Relaxed structures: P-3m1 Ni2In3(0001) on Pm-3m LaZn(110)

5 cells of Ni2In3(0001) on 4 of LaZn(110), with [1-100] along [001]; the film is strained by −1.4% and −3.4% in the plane and +1.9% along its normal. The learned potential PET-MAD placed the film on the substrate, for up to three pairs of terminations. DFT then relaxed up to 6 Å on each side of the interface, with the rest of the substrate held and the rest of the film rigid, and the same atoms of each slab alone.

The interface (45 In, 20 La, 30 Ni and 20 Zn atoms), relaxed in r2SCAN+rVV10:
115
Lattice="-7.4728 0 0 -3.7364 -10.5681 0 0 0 40.32" pbc="T T F"
La -7.474 -5.299 6.708
La -3.737 -5.299 6.708
La -7.474 -0.015 6.708
La -3.737 -0.015 6.708
Zn -9.337 -7.942 6.839
Zn -5.6 -7.942 6.839
Zn -5.6 -2.658 6.839
Zn -1.864 -2.658 6.839
Zn -9.336 -10.563 9.217
Zn -5.599 -10.563 9.217
Zn -9.336 -5.279 9.217
Zn -5.599 -5.279 9.217
La -7.471 -7.926 9.39
La -3.735 -7.926 9.39
La -7.471 -2.642 9.39
La -3.735 -2.642 9.39
Zn -9.341 -7.926 11.943
Zn -5.605 -7.926 11.943
La -7.473 -5.284 11.943
La -3.736 -5.284 11.943
Zn -5.605 -2.642 11.943
Zn -1.868 -2.642 11.943
La -3.736 0 11.943
La 0 0 11.943
Zn -1.854 -5.24 14.318
La -7.429 -7.857 14.472
La -7.441 -2.654 14.495
Zn -9.364 -10.501 14.64
Zn -5.359 -5.258 14.554
Zn -1.893 -0.005 14.618
La -3.756 -8.011 14.7
La -3.772 -2.497 14.708
La -7.22 -5.269 17.097
La -2.866 -5.259 17.087
La -7.507 -0.882 17.244
La -7.52 -9.619 17.277
Zn -5.218 -7.485 17.372
Zn -5.225 -3.041 17.376
Zn -10.361 -8.52 17.677
Zn -2.885 -1.998 17.68
In -4.993 -9.405 19.324
In -8.681 -7.226 19.3
In -1.197 -3.289 19.291
In -5.005 -1.124 19.328
In -4.96 -5.249 19.361
Ni -9.921 -9.491 20.191
Ni -2.448 -1.04 20.161
Ni -6.244 -7.368 20.388
Ni -6.25 -3.152 20.41
Ni -2.488 -5.255 20.494
In -7.48 -9.507 21.097
In -3.712 -7.383 21.145
In -7.489 -1.009 21.105
In -7.452 -5.261 21.216
In -3.712 -3.124 21.152
Ni -4.988 -9.467 21.971
Ni -8.709 -7.382 21.983
Ni -4.963 -5.252 22.004
Ni -1.236 -3.126 21.978
Ni -4.995 -1.031 21.974
In -9.959 -9.49 23.02
In -2.489 -1.017 23.017
In -6.227 -7.385 23.061
In -2.493 -5.255 23.09
In -6.229 -3.124 23.065
In -4.965 -9.475 24.651
In -8.701 -7.361 24.651
In -4.965 -5.248 24.651
In -1.228 -3.134 24.651
In -4.965 -1.02 24.651
Ni -9.948 -9.476 25.774
Ni -6.211 -7.362 25.774
Ni -2.475 -5.249 25.774
Ni -6.211 -3.135 25.774
Ni -2.475 -1.021 25.774
In -7.468 -9.476 26.544
In -3.732 -7.362 26.544
In -7.468 -5.249 26.544
In -3.732 -3.135 26.544
In -7.468 -1.022 26.544
Ni -4.987 -9.475 27.314
Ni -8.723 -7.361 27.314
Ni -4.987 -5.248 27.314
Ni -1.251 -3.134 27.314
Ni -4.987 -1.02 27.314
In -9.973 -9.476 28.436
In -6.236 -7.362 28.436
In -2.5 -5.248 28.436
In -6.236 -3.135 28.436
In -2.5 -1.021 28.436
In -4.962 -9.476 30.013
In -8.698 -7.362 30.013
In -4.962 -5.248 30.013
In -1.225 -3.135 30.013
In -4.962 -1.021 30.013
Ni -9.948 -9.477 31.06
Ni -6.211 -7.363 31.06
Ni -2.475 -5.249 31.06
Ni -6.211 -3.136 31.06
Ni -2.475 -1.022 31.06
In -7.47 -9.477 31.933
In -3.734 -7.364 31.933
In -7.47 -5.25 31.933
In -3.734 -3.137 31.933
In -7.47 -1.023 31.933
Ni -4.99 -9.475 32.692
Ni -8.727 -7.362 32.692
Ni -4.99 -5.248 32.692
Ni -1.254 -3.134 32.692
Ni -4.99 -1.021 32.692
In -9.965 -9.477 33.791
In -6.229 -7.363 33.791
In -2.492 -5.25 33.791
In -6.229 -3.136 33.791
In -2.492 -1.023 33.791

The strained slab of P-3m1 Ni2In3(0001) alone (45 In and 30 Ni atoms), relaxed in r2SCAN+rVV10:
75
Lattice="-7.4728 0 0 -3.7364 -10.5681 0 0 0 28" pbc="T T F"
In -4.878 -9.483 6.743
In -8.615 -7.369 6.743
In -4.878 -5.256 6.743
In -1.142 -3.142 6.743
In -4.878 -1.029 6.743
Ni -9.85 -9.485 7.823
Ni -6.114 -7.372 7.823
Ni -2.377 -5.258 7.823
Ni -6.114 -3.144 7.823
Ni -2.377 -1.031 7.823
In -7.373 -9.483 8.588
In -3.636 -7.369 8.588
In -7.373 -5.255 8.588
In -3.636 -3.142 8.588
In -7.373 -1.028 8.588
Ni -4.891 -9.48 9.455
Ni -8.627 -7.367 9.455
Ni -4.891 -5.253 9.455
Ni -1.155 -3.139 9.455
Ni -4.891 -1.026 9.455
In -9.875 -9.485 10.506
In -6.139 -7.372 10.506
In -2.402 -5.258 10.506
In -6.139 -3.144 10.506
In -2.402 -1.031 10.506
In -4.87 -9.476 12.107
In -8.607 -7.362 12.107
In -4.87 -5.249 12.107
In -1.134 -3.135 12.107
In -4.87 -1.022 12.107
Ni -9.854 -9.477 13.23
Ni -6.117 -7.363 13.23
Ni -2.381 -5.25 13.23
Ni -6.117 -3.136 13.23
Ni -2.381 -1.023 13.23
In -7.374 -9.477 14
In -3.638 -7.364 14
In -7.374 -5.25 14
In -3.638 -3.136 14
In -7.374 -1.023 14
Ni -4.893 -9.476 14.771
Ni -8.629 -7.363 14.771
Ni -4.893 -5.249 14.771
Ni -1.157 -3.135 14.771
Ni -4.893 -1.022 14.771
In -9.879 -9.477 15.892
In -6.142 -7.363 15.892
In -2.406 -5.25 15.892
In -6.142 -3.136 15.892
In -2.406 -1.022 15.892
In -4.868 -9.477 17.469
In -8.604 -7.363 17.469
In -4.868 -5.25 17.469
In -1.131 -3.136 17.469
In -4.868 -1.022 17.469
Ni -9.854 -9.478 18.516
Ni -6.117 -7.364 18.516
Ni -2.381 -5.25 18.516
Ni -6.117 -3.137 18.516
Ni -2.381 -1.023 18.516
In -7.376 -9.479 19.389
In -3.639 -7.365 19.389
In -7.376 -5.252 19.389
In -3.639 -3.138 19.389
In -7.376 -1.024 19.389
Ni -4.896 -9.476 20.148
Ni -8.633 -7.363 20.148
Ni -4.896 -5.249 20.148
Ni -1.16 -3.136 20.148
Ni -4.896 -1.022 20.148
In -9.871 -9.478 21.247
In -6.135 -7.365 21.247
In -2.398 -5.251 21.247
In -6.135 -3.137 21.247
In -2.398 -1.024 21.247
